Relaxed point defects in NaLiAl3SbTe4 (Pm)

Each is one defect in a periodic cell, named by the atoms that it adds and removes. Nearby atoms may have rearranged, and its site needn't be the most stable one. Unless it was free, the lattice is the bulk crystal's, which may come from another functional.

Al in place of one Te atom (Al25Li8Na8Sb8Te31, charge -3), relaxed in r2SCAN+rVV10:
80
Lattice="0.0167 8.5048 -7.148 0.0167 -8.5048 -7.148 -19.962 0 -0.058" pbc="T T T"
Te -16.844 -0.063 -14.276
Li -9.413 0.013 -11.674
Al -5.396 -2.119 -11.61
Al -17.251 0.391 -11.649
Al -5.354 2.126 -11.552
Al -13.257 -2.08 -11.518
Al -13.307 2.122 -11.466
Na -0.82 -0.064 -11.413
Te -18.409 -2.132 -10.962
Al -18.876 2.126 -10.876
Te -6.778 -0.003 -10.812
Te -10.732 -2.119 -10.697
Te -3.005 -2.108 -10.672
Sb -14.667 -0.01 -10.665
Te -10.773 2.125 -10.687
Te -2.925 2.124 -10.706
Sb -14.665 4.257 -10.669
Sb -14.514 -4.246 -10.628
Al -10.737 -6.381 -8.066
Li -6.699 -4.293 -8.079
Al -10.701 -2.114 -8.078
Al -2.948 -2.113 -8.062
Li -6.693 0.028 -8.073
Al -10.71 2.126 -8.075
Al -2.823 2.126 -8.101
Li -6.694 4.225 -8.073
Al -10.704 6.363 -8.078
Al -2.948 6.367 -8.061
Al -2.879 -6.379 -8.047
Al -14.448 -4.25 -7.955
Al -14.462 -0.004 -7.999
Al -14.464 4.251 -8.002
Na -18.888 -2.077 -7.912
Na -18.919 2.129 -7.927
Na -18.889 6.333 -7.918
Te -9.346 -4.258 -7.26
Te -1.492 -4.215 -7.34
Te -9.331 0.01 -7.242
Te -1.516 -0.03 -7.228
Te -9.332 4.24 -7.24
Te -1.515 4.284 -7.23
Na -18.918 -6.378 -7.122
Te -5.297 -6.377 -7.055
Te -16.859 -4.188 -7.126
Sb -13.133 -2.118 -7.056
Te -5.382 -2.133 -7.093
Te -16.881 0.044 -7.072
Sb -13.15 2.125 -7.075
Te -5.265 2.128 -7.11
Te -16.881 4.213 -7.068
Sb -13.137 6.365 -7.059
Te -5.382 6.384 -7.092
Sb -13.156 -6.379 -7.02
Al -17.268 -4.644 -4.501
Li -9.431 -4.267 -4.525
Al -5.414 -2.134 -4.462
Al -17.013 -0.007 -4.474
Li -9.405 0.004 -4.503
Al -5.343 2.126 -4.482
Li -9.406 4.247 -4.503
Al -17.017 4.261 -4.47
Al -13.274 -2.173 -4.368
Al -13.266 2.125 -4.398
Na -0.838 -4.188 -4.264
Na -0.8 -0.02 -4.083
Na -0.801 4.273 -4.084
Te -18.425 -2.117 -3.819
Te -6.796 -4.249 -3.664
Te -6.751 0.023 -3.676
Te -6.751 4.23 -3.678
Te -18.378 2.125 -3.621
Te -10.751 -2.134 -3.548
Te -3.023 -2.14 -3.522
Sb -14.531 -0.006 -3.476
Te -10.771 2.125 -3.539
Te -2.959 2.124 -3.511
Li -6.714 0.04 -0.93
Al -14.465 -0.005 -0.805
Te -1.51 -0.038 -0.188
Te -9.362 0.001 -0.112

Al in place of one Te atom (Al25Li8Na8Sb8Te31, charge +2, atomic moments summing to 0.4 μB), relaxed in r2SCAN+rVV10:
80
Lattice="0.0167 8.5048 -7.148 0.0167 -8.5048 -7.148 -19.962 0 -0.058" pbc="T T T"
Te -16.906 0.12 -14.14
Al -17.31 2.116 -11.886
Al -16.897 -0.438 -11.57
Li -9.378 0.026 -11.631
Al -13.266 2.129 -11.59
Al -5.406 2.127 -11.578
Al -13.157 -2.168 -11.544
Al -5.448 -2.131 -11.538
Na -1.021 -0.134 -11.158
Te -18.515 -2.31 -10.848
Sb -14.573 -4.244 -10.651
Te -10.706 -2.154 -10.702
Te -6.764 0.018 -10.748
Te -10.827 2.126 -10.694
Te -2.972 2.117 -10.676
Te -6.757 4.24 -10.748
Te -3.05 -2.219 -10.583
Sb -14.479 -0.043 -10.603
Sb -14.474 4.302 -10.606
Na -19.207 -6.38 -8.105
Al -10.66 -6.378 -8.079
Li -6.701 -4.228 -8.052
Al -10.682 -2.143 -8.087
Al -10.735 2.128 -8.079
Al -2.929 2.126 -8.085
Al -10.68 6.396 -8.086
Al -2.963 -6.379 -7.952
Al -14.442 -4.248 -7.974
Al -2.955 -2.162 -7.994
Li -6.692 0.029 -8.016
Li -6.691 4.225 -8.017
Al -2.955 6.415 -7.994
Al -14.446 -0.005 -7.924
Al -14.45 4.26 -7.924
Na -19.094 -2.239 -7.724
Na -19.091 6.498 -7.746
Te -1.434 -0.007 -7.426
Te -1.434 4.261 -7.43
Te -9.389 0.009 -7.261
Na -19.009 2.128 -7.259
Te -9.386 4.245 -7.262
Te -1.509 -8.492 -7.152
Te -9.359 -4.253 -7.214
Te -1.507 -4.266 -7.153
Te -16.952 -0.115 -7.235
Te -16.954 4.375 -7.226
Sb -13.145 -6.377 -7.103
Sb -13.146 -2.134 -7.064
Sb -13.147 6.388 -7.068
Te -5.382 -6.379 -7.047
Te -16.923 -4.363 -7.018
Te -5.345 -2.112 -7.015
Sb -13.183 2.129 -7.034
Te -5.28 2.127 -7.014
Te -5.344 6.364 -7.013
Al -16.991 0.026 -4.638
Al -16.993 4.215 -4.629
Li -9.391 -4.281 -4.482
Li -9.39 0.043 -4.545
Li -9.392 4.208 -4.545
Al -16.902 -3.83 -4.449
Al -13.167 -2.08 -4.392
Al -5.462 -2.115 -4.393
Na -1.081 0.025 -4.37
Al -13.253 2.125 -4.357
Al -5.397 2.126 -4.385
Na -1.082 4.225 -4.371
Na -1.053 -4.128 -4.008
Te -18.47 2.117 -3.936
Te -18.529 -1.964 -3.725
Te -10.715 -2.1 -3.552
Te -6.81 0.023 -3.629
Te -6.809 4.231 -3.632
Sb -14.594 -0.009 -3.501
Te -10.787 2.125 -3.539
Te -3.067 -2.03 -3.433
Te -3.001 2.124 -3.4
Li -6.717 -0.026 -0.903
Al -14.462 0 -0.822
Te -9.376 0.002 -0.068

Al in place of one Sb atom (Al25Li8Na8Sb7Te32, charge -2), relaxed in r2SCAN+rVV10:
80
Lattice="0.0167 8.5048 -7.148 0.0167 -8.5048 -7.148 -19.962 0 -0.058" pbc="T T T"
Te -16.919 -0.001 -14.328
Al -16.866 0.001 -11.696
Al -5.389 -2.124 -11.591
Li -9.467 0.002 -11.616
Al -5.389 2.124 -11.59
Al -13.329 -1.933 -11.457
Al -13.329 1.937 -11.458
Na -0.855 0 -11.366
Te -18.515 -2.152 -11.049
Te -18.515 2.154 -11.05
Te -6.766 0 -10.813
Te -10.771 -2.154 -10.671
Te -2.978 -2.126 -10.667
Te -2.978 2.126 -10.667
Te -10.771 2.156 -10.671
Sb -14.523 -4.208 -10.614
Al -14.639 0.002 -10.561
Sb -14.524 4.212 -10.616
Al -10.736 -6.375 -8.055
Al -2.912 -6.376 -8.054
Li -6.737 -4.251 -8.058
Al -10.734 -2.119 -8.067
Al -2.913 -2.122 -8.064
Al -14.472 0.002 -8.053
Li -6.734 0 -8.062
Al -10.734 2.123 -8.067
Al -2.913 2.121 -8.064
Li -6.737 4.251 -8.057
Al -10.737 6.38 -8.056
Al -2.912 6.375 -8.054
Na -18.871 -2.106 -7.96
Na -18.871 2.104 -7.961
Al -14.413 -4.233 -7.943
Al -14.414 4.236 -7.944
Na -18.918 -6.343 -7.773
Na -18.919 6.341 -7.774
Te -1.48 -4.244 -7.307
Te -1.47 0 -7.317
Te -1.479 4.243 -7.307
Te -9.362 -4.248 -7.232
Te -9.353 0.002 -7.231
Te -9.363 4.253 -7.233
Te -5.326 -6.378 -7.077
Te -16.885 -4.221 -7.108
Te -5.322 -2.125 -7.077
Te -5.321 2.125 -7.077
Te -16.886 4.22 -7.107
Te -5.326 6.378 -7.078
Sb -13.158 -6.368 -7.015
Sb -13.16 -2.092 -7.013
Te -16.914 0 -7.037
Sb -13.16 2.095 -7.013
Sb -13.157 6.371 -7.014
Al -16.98 -4.256 -4.512
Li -9.449 -4.247 -4.502
Al -16.995 0.001 -4.47
Li -9.443 0.001 -4.508
Al -16.98 4.258 -4.512
Li -9.45 4.25 -4.502
Al -13.282 -2.145 -4.352
Al -5.393 -2.126 -4.444
Al -13.282 2.148 -4.352
Al -5.393 2.125 -4.443
Na -0.874 -4.238 -4.197
Na -0.852 0 -4.205
Na -0.874 4.239 -4.196
Te -6.77 -4.246 -3.661
Te -18.45 -2.136 -3.724
Te -6.767 -0.001 -3.657
Te -18.45 2.138 -3.724
Te -6.77 4.247 -3.661
Te -10.78 -2.117 -3.521
Te -2.986 -2.118 -3.511
Te -10.78 2.119 -3.52
Te -2.985 2.118 -3.512
Sb -14.55 0.002 -3.442
Li -6.759 0 -0.905
Al -14.462 0.001 -0.773
Te -1.496 -0.001 -0.164
Te -9.386 0.002 -0.071

Al in place of one Na atom (Al25Li8Na7Sb8Te32, charge +2), relaxed in r2SCAN+rVV10:
80
Lattice="0.0167 8.5048 -7.148 0.0167 -8.5048 -7.148 -19.962 0 -0.058" pbc="T T T"
Te -16.975 0.069 -14.165
Al -5.346 -2.143 -11.552
Al -16.962 -0.076 -11.582
Li -9.402 -0.019 -11.633
Al -5.439 2.115 -11.624
Al -13.261 -2.143 -11.492
Al -13.237 2.129 -11.534
Na -0.935 0.015 -11.237
Te -18.479 -2.153 -10.915
Te -6.747 -0.032 -10.801
Te -10.798 -2.144 -10.669
Te -18.394 2.135 -10.687
Te -10.78 2.127 -10.675
Te -3.016 2.131 -10.737
Sb -14.61 -4.253 -10.593
Te -2.925 -2.159 -10.637
Sb -14.535 0.008 -10.591
Sb -14.53 4.253 -10.594
Al -2.873 2.091 -8.163
Al -10.696 -6.375 -8.061
Al -2.792 -2.174 -8.06
Al -10.77 -2.11 -8.055
Al -10.735 2.127 -8.061
Al -10.762 6.376 -8.055
Al -2.78 6.426 -8.068
Na -19.072 -6.365 -7.956
Al -2.963 -6.387 -8.018
Li -6.678 -4.159 -8.045
Li -6.68 0.01 -8.043
Al -18.578 2.204 -7.988
Li -6.686 4.227 -8.046
Al -14.527 -4.267 -7.899
Na -19.057 -2.295 -7.867
Al -14.5 0.046 -7.935
Al -14.464 4.227 -7.94
Na -19.049 6.557 -7.863
Te -1.193 0.11 -7.523
Te -1.117 4.035 -7.532
Te -1.461 -4.308 -7.208
Te -9.405 -4.22 -7.221
Te -17.104 0.045 -7.186
Te -9.402 0.002 -7.231
Te -17.05 4.283 -7.173
Te -9.407 4.256 -7.229
Sb -13.167 -6.373 -7.055
Te -5.388 -6.388 -7.104
Te -5.211 2.121 -7.056
Te -16.986 -4.291 -7.018
Sb -13.254 -2.114 -7.024
Te -5.163 -2.06 -7.033
Sb -13.197 2.128 -6.989
Te -5.142 6.277 -7.033
Sb -13.244 6.391 -7.024
Li -9.42 -4.232 -4.484
Al -17.065 0.036 -4.501
Li -9.397 0.003 -4.49
Al -17.06 4.234 -4.49
Li -9.399 4.252 -4.489
Al -16.977 -4.162 -4.434
Al -5.368 -2.131 -4.406
Na -1.008 0.022 -4.437
Al -5.361 2.116 -4.42
Na -1.01 4.223 -4.434
Al -13.28 -2.099 -4.346
Al -13.282 2.127 -4.31
Na -0.933 -4.267 -4.117
Te -18.491 -2.084 -3.763
Te -18.531 2.134 -3.836
Te -6.766 -4.242 -3.654
Te -6.744 4.24 -3.655
Te -6.743 -0.007 -3.65
Te -10.816 -2.105 -3.523
Te -2.938 -2.111 -3.489
Te -10.801 2.127 -3.526
Te -2.96 2.118 -3.463
Sb -14.636 0.007 -3.446
Li -6.681 -0.117 -0.894
Al -14.55 0.029 -0.752
Te -9.409 -0.021 -0.077
Te -1.466 0.037 -0.051

Al in place of one Na atom (Al25Li8Na7Sb8Te32, charge +1, atomic moments summing to 0.4 μB), loosely relaxed in r2SCAN+rVV10:
80
Lattice="0.0167 8.5048 -7.148 0.0167 -8.5048 -7.148 -19.962 0 -0.058" pbc="T T T"
Te -16.973 0.062 -14.184
Al -5.379 -2.142 -11.591
Al -16.969 -0.037 -11.591
Li -9.388 -0.008 -11.635
Al -5.428 2.115 -11.61
Al -13.24 -2.141 -11.5
Al -13.226 2.133 -11.532
Na -0.95 -0.011 -11.222
Te -18.454 -2.146 -10.909
Te -6.757 -0.023 -10.795
Te -10.771 -2.139 -10.672
Te -18.362 2.134 -10.652
Te -10.766 2.13 -10.674
Te -3.011 2.122 -10.711
Sb -14.588 -4.248 -10.596
Te -2.977 -2.172 -10.648
Sb -14.522 0.005 -10.609
Sb -14.523 4.261 -10.61
Al -10.702 -6.375 -8.061
Li -6.697 -4.224 -8.072
Al -10.732 -2.121 -8.056
Al -2.883 -2.136 -8.051
Al -10.717 2.131 -8.058
Al -2.845 2.118 -8.126
Al -10.733 6.385 -8.059
Al -2.876 6.376 -8.055
Na -19.09 -6.37 -7.969
Al -2.939 -6.386 -8.004
Al -14.433 0.023 -7.95
Li -6.671 0.024 -8.045
Al -14.431 4.241 -7.952
Li -6.678 4.211 -8.044
Al -14.526 -4.262 -7.901
Na -19.078 -2.247 -7.851
Na -19.071 6.517 -7.851
Al -18.475 2.144 -7.843
Te -1.321 0.013 -7.485
Te -1.306 4.221 -7.49
Te -1.492 -4.275 -7.215
Te -9.382 -4.24 -7.227
Te -16.978 -0.046 -7.175
Te -9.381 0.004 -7.232
Te -16.974 4.323 -7.171
Te -9.386 4.26 -7.232
Sb -13.168 -6.372 -7.056
Te -5.369 -6.387 -7.087
Te -5.288 -2.112 -7.065
Te -5.212 2.12 -7.057
Te -5.281 6.341 -7.069
Te -16.99 -4.294 -7.039
Sb -13.205 -2.132 -7.03
Sb -13.172 2.133 -7
Sb -13.203 6.393 -7.03
Li -9.404 -4.24 -4.487
Al -17.033 0.01 -4.515
Li -9.389 0.01 -4.493
Li -9.391 4.246 -4.494
Al -17.033 4.252 -4.511
Al -16.988 -4.201 -4.446
Al -13.258 -2.097 -4.351
Al -5.396 -2.132 -4.44
Na -1.009 0.012 -4.41
Al -5.355 2.116 -4.429
Na -1.009 4.234 -4.414
Al -13.269 2.131 -4.319
Na -0.966 -4.249 -4.084
Te -18.493 2.13 -3.869
Te -18.473 -2.094 -3.761
Te -6.755 0.003 -3.662
Te -6.756 4.23 -3.666
Te -6.775 -4.25 -3.645
Te -10.789 -2.109 -3.527
Te -2.991 -2.09 -3.505
Te -10.788 2.129 -3.526
Te -2.963 2.122 -3.455
Sb -14.61 0.008 -3.442
Li -6.708 -0.049 -0.921
Al -14.543 0.021 -0.749
Te -9.395 -0.005 -0.078
Te -1.507 0.012 -0.064

One interstitial Li atom (Al48Li17Na16Sb16Te64, charge +1), relaxed in r2SCAN+rVV10:
161
Lattice="0.0334 8.5048 -14.296 0.0334 -8.5048 -14.296 -19.962 0 -0.058" pbc="T T T"
Te -16.882 0.001 -28.583
Al -16.955 0.002 -25.995
Li -9.365 0.002 -25.958
Na -0.844 0.002 -25.787
Te -6.713 0.004 -25.118
Te -10.736 -2.123 -24.987
Te -2.918 -2.107 -24.965
Te -10.736 2.126 -24.987
Te -2.919 2.109 -24.965
Sb -14.529 0.001 -24.919
Al -2.861 -2.165 -22.382
Al -10.687 -2.126 -22.376
Li -6.724 0.005 -22.392
Al -10.688 2.128 -22.376
Al -2.861 2.171 -22.382
Al -14.436 0.001 -22.245
Na -18.949 -2.133 -22.128
Na -18.948 2.137 -22.128
Te -9.343 0.002 -21.54
Te -1.488 0.004 -21.491
Te -16.896 -4.257 -21.442
Sb -13.13 -2.123 -21.35
Te -5.279 -2.099 -21.357
Te -16.904 0.001 -21.443
Sb -13.131 2.126 -21.35
Te -5.279 2.107 -21.357
Te -16.896 4.261 -21.443
Li -3.742 0.001 -19.77
Al -16.963 -4.265 -18.856
Al -16.97 0.001 -18.856
Al -16.963 4.267 -18.857
Li -9.442 -4.259 -18.832
Li -9.405 0.003 -18.812
Li -9.442 4.263 -18.832
Al -5.473 -2.235 -18.716
Al -13.232 -2.125 -18.677
Al -13.232 2.127 -18.677
Al -5.472 2.241 -18.717
Na -0.86 -4.266 -18.528
Na -0.861 4.27 -18.528
Na -0.79 0.001 -18.163
Te -18.406 -2.134 -18.082
Te -18.406 2.137 -18.084
Te -6.742 0.003 -17.987
Te -6.815 -4.326 -17.946
Te -3.018 -2.158 -17.876
Te -3.018 2.16 -17.876
Te -6.816 4.33 -17.945
Te -10.759 -6.385 -17.833
Te -2.972 -6.368 -17.846
Sb -14.542 -4.253 -17.772
Te -10.756 -2.123 -17.835
Sb -14.546 0.001 -17.774
Te -10.757 2.128 -17.835
Sb -14.543 4.254 -17.772
Te -10.76 6.388 -17.833
Te -2.973 6.37 -17.845
Al -2.913 -6.377 -15.25
Al -10.697 -6.38 -15.219
Li -6.704 -4.263 -15.194
Al -10.697 -2.126 -15.221
Al -2.926 -2.127 -15.242
Li -6.704 0.002 -15.23
Al -10.697 2.129 -15.22
Al -2.926 2.129 -15.242
Li -6.704 4.266 -15.193
Al -10.697 6.383 -15.219
Al -2.913 6.38 -15.249
Al -14.441 -4.253 -15.096
Al -14.45 0.002 -15.098
Al -14.442 4.256 -15.096
Na -18.953 -6.373 -15.018
Na -18.938 -2.149 -14.984
Na -18.939 2.154 -14.986
Na -18.954 6.378 -15.02
Te -1.439 0.001 -14.6
Te -1.459 -4.238 -14.535
Te -1.46 4.24 -14.535
Te -9.352 -4.252 -14.388
Te -9.345 0.001 -14.403
Te -9.353 4.255 -14.388
Te -16.904 -4.264 -14.285
Te -16.915 0.002 -14.296
Te -16.903 4.268 -14.285
Sb -13.143 -6.38 -14.199
Te -5.296 -6.383 -14.231
Sb -13.143 -2.123 -14.201
Te -5.312 -2.119 -14.245
Sb -13.143 2.126 -14.201
Te -5.312 2.122 -14.245
Sb -13.143 6.383 -14.199
Te -5.296 6.386 -14.229
Al -16.988 -4.253 -11.698
Li -9.39 -4.255 -11.653
Al -16.982 0.001 -11.707
Li -9.397 0.001 -11.667
Al -16.988 4.256 -11.698
Li -9.389 4.258 -11.652
Al -5.369 -6.381 -11.604
Al -5.37 -2.122 -11.607
Al -5.37 2.126 -11.607
Al -5.37 6.387 -11.603
Al -13.247 -6.378 -11.525
Al -13.243 -2.126 -11.527
Na -0.894 0 -11.468
Al -13.242 2.129 -11.526
Al -13.247 6.38 -11.526
Na -0.887 -4.253 -11.412
Na -0.887 4.255 -11.412
Te -18.439 -2.123 -10.962
Te -18.44 2.125 -10.964
Te -18.439 -6.38 -10.933
Te -18.439 6.383 -10.933
Te -6.734 -4.255 -10.827
Te -6.748 0.002 -10.839
Te -6.733 4.26 -10.827
Te -10.764 -2.126 -10.694
Te -2.956 -2.126 -10.689
Te -10.763 2.129 -10.694
Te -2.955 2.128 -10.689
Sb -14.56 -4.251 -10.622
Sb -14.556 0.001 -10.626
Sb -14.56 4.253 -10.622
Li -6.723 -4.26 -8.088
Al -10.71 -2.122 -8.082
Al -2.92 -2.109 -8.088
Li -6.714 0.003 -8.094
Al -10.71 2.125 -8.081
Al -2.919 2.113 -8.088
Li -6.721 4.267 -8.088
Al -14.456 0.001 -7.95
Al -14.463 -4.249 -7.948
Na -18.972 -2.109 -7.874
Na -18.974 2.116 -7.877
Al -14.463 4.252 -7.948
Te -9.365 -4.255 -7.258
Te -1.467 -4.235 -7.318
Te -9.36 0.001 -7.255
Te -1.474 0.002 -7.321
Te -1.467 4.241 -7.319
Te -9.364 4.258 -7.258
Sb -13.154 -2.126 -7.054
Te -5.331 -2.137 -7.108
Te -16.921 0.003 -7.148
Sb -13.154 2.128 -7.054
Te -5.331 2.143 -7.107
Al -17.004 0.001 -4.562
Al -5.408 -2.094 -4.483
Li -9.43 0.001 -4.525
Al -5.407 2.099 -4.483
Al -13.266 -2.123 -4.38
Al -13.266 2.124 -4.38
Na -0.915 0.001 -4.221
Te -18.451 -2.124 -3.8
Te -18.451 2.126 -3.799
Te -6.788 0.003 -3.674
Sb -14.582 0.001 -3.476
Li -6.729 0.001 -0.925
Al -14.485 0.001 -0.799
Te -1.483 0.002 -0.243
Te -9.378 0.001 -0.099

Te in place of one Sb atom (Al48Li16Na16Sb15Te65, charge +1), relaxed in r2SCAN+rVV10:
160
Lattice="0.0334 8.5048 -14.296 0.0334 -8.5048 -14.296 -19.962 0 -0.058" pbc="T T T"
Al -16.959 -0.002 -25.978
Li -9.34 -0.014 -25.923
Na -0.884 -0.003 -25.64
Te -6.715 0 -25.09
Te -10.725 -2.132 -24.974
Te -10.724 2.127 -25.001
Te -2.943 -2.13 -24.936
Sb -14.524 -0.022 -24.917
Te -2.941 2.126 -24.936
Al -10.67 -2.129 -22.357
Al -10.674 2.127 -22.362
Al -2.887 -2.126 -22.339
Li -6.659 0 -22.349
Al -2.886 2.127 -22.339
Al -14.431 0.002 -22.225
Na -18.97 -2.125 -22.125
Na -18.97 2.127 -22.118
Te -1.439 0 -21.592
Te -9.327 0.005 -21.545
Te -16.896 -4.252 -21.427
Te -5.289 -2.127 -21.352
Te -16.896 0 -21.439
Te -5.288 2.127 -21.353
Te -16.896 4.254 -21.439
Sb -13.122 -2.127 -21.343
Sb -13.121 2.128 -21.343
Li -9.357 -4.252 -18.798
Al -16.983 -4.25 -18.839
Al -16.97 0.002 -18.846
Li -9.36 0.006 -18.807
Li -9.361 4.249 -18.807
Al -16.971 4.252 -18.846
Al -13.216 -2.114 -18.668
Al -5.366 -2.125 -18.727
Al -13.215 2.128 -18.664
Al -5.364 2.126 -18.728
Na -0.895 -4.25 -18.497
Na -0.892 0.001 -18.494
Na -0.891 4.252 -18.494
Te -18.403 -2.124 -18.065
Te -18.402 2.127 -18.073
Te -6.736 -4.253 -17.937
Te -6.737 0.001 -17.943
Te -6.737 4.252 -17.943
Te -10.761 -6.377 -17.828
Te -2.959 -6.379 -17.788
Sb -14.537 -4.251 -17.775
Te -10.738 -2.127 -17.843
Te -2.961 -2.126 -17.79
Sb -14.539 0.004 -17.767
Te -10.74 2.127 -17.836
Te -2.959 2.127 -17.791
Sb -14.54 4.251 -17.767
Te -10.738 6.381 -17.844
Te -2.961 6.378 -17.789
Al -10.619 -6.378 -15.242
Al -2.908 -6.379 -15.194
Li -6.686 -4.254 -15.197
Al -10.684 -2.106 -15.237
Al -2.906 -2.123 -15.195
Li -6.674 0.003 -15.205
Al -10.688 2.127 -15.222
Al -2.9 2.126 -15.195
Li -6.674 4.249 -15.205
Al -10.684 6.36 -15.237
Al -2.906 6.375 -15.195
Al -14.477 -4.168 -15.117
Al -14.456 0.007 -15.092
Al -14.456 4.246 -15.092
Na -19.027 -6.38 -14.989
Na -18.983 -2.142 -14.975
Na -18.974 2.125 -14.978
Na -18.986 6.39 -14.976
Te -1.451 -0.002 -14.45
Te -1.461 -4.252 -14.439
Te -9.372 -4.25 -14.364
Te -9.342 0.001 -14.387
Te -9.343 4.253 -14.387
Te -1.451 4.254 -14.45
Te -16.902 -8.465 -14.28
Te -16.9 -4.295 -14.279
Te -16.914 -0.014 -14.287
Te -16.914 4.265 -14.287
Te -13.145 -6.377 -14.198
Te -5.308 -6.378 -14.204
Sb -13.119 -2.114 -14.183
Te -5.308 -2.127 -14.205
Sb -13.136 2.127 -14.194
Te -5.3 2.126 -14.203
Sb -13.12 6.369 -14.184
Te -5.308 6.379 -14.205
Al -16.993 -4.249 -11.682
Al -16.985 0.003 -11.697
Al -16.985 4.25 -11.697
Al -5.378 -6.378 -11.579
Li -9.372 -4.236 -11.626
Al -5.38 -2.122 -11.58
Li -9.377 0.007 -11.648
Al -5.38 2.126 -11.578
Li -9.377 4.249 -11.648
Al -5.38 6.376 -11.58
Al -13.227 -2.104 -11.505
Al -13.234 2.127 -11.515
Al -13.227 6.359 -11.505
Al -13.25 -6.376 -11.42
Na -0.914 0.004 -11.352
Na -0.914 4.249 -11.351
Na -0.918 -4.249 -11.344
Te -18.42 -6.378 -10.927
Te -18.422 -2.127 -10.93
Te -18.421 2.126 -10.928
Te -18.422 6.38 -10.93
Te -6.748 -4.252 -10.793
Te -6.753 0.001 -10.793
Te -6.752 4.252 -10.793
Te -10.758 -2.118 -10.678
Te -10.761 2.128 -10.684
Sb -14.558 -4.227 -10.621
Te -2.977 -2.122 -10.64
Sb -14.559 0.008 -10.611
Te -2.977 2.126 -10.638
Sb -14.56 4.247 -10.612
Li -6.692 -4.251 -8.052
Al -10.703 -2.121 -8.061
Li -6.695 0.002 -8.053
Al -10.699 2.128 -8.07
Li -6.695 4.252 -8.053
Al -2.92 -2.124 -8.043
Al -2.92 2.127 -8.042
Al -14.465 -4.251 -7.929
Al -14.468 0.002 -7.932
Al -14.468 4.253 -7.933
Na -19.003 -2.124 -7.83
Na -19.003 2.127 -7.832
Te -1.472 -4.25 -7.296
Te -1.472 0.001 -7.295
Te -1.472 4.254 -7.295
Te -9.36 -4.254 -7.249
Te -9.359 0.003 -7.233
Te -9.359 4.252 -7.233
Te -5.322 -2.124 -7.056
Te -16.929 0.002 -7.13
Sb -13.151 2.128 -7.052
Te -5.322 2.127 -7.054
Sb -13.155 -2.124 -7.047
Al -17.017 -0.001 -4.543
Li -9.391 0.003 -4.502
Al -13.25 -2.136 -4.372
Al -5.399 -2.128 -4.431
Al -13.267 2.128 -4.384
Al -5.398 2.126 -4.429
Na -0.928 -0.002 -4.202
Te -18.437 -2.127 -3.769
Te -18.439 2.127 -3.767
Te -6.77 0.001 -3.641
Sb -14.571 0.002 -3.478
Li -6.719 0.002 -0.901
Al -14.512 -0.082 -0.82
Te -9.406 -0.001 -0.07
Te -1.495 -0.001 -0.143
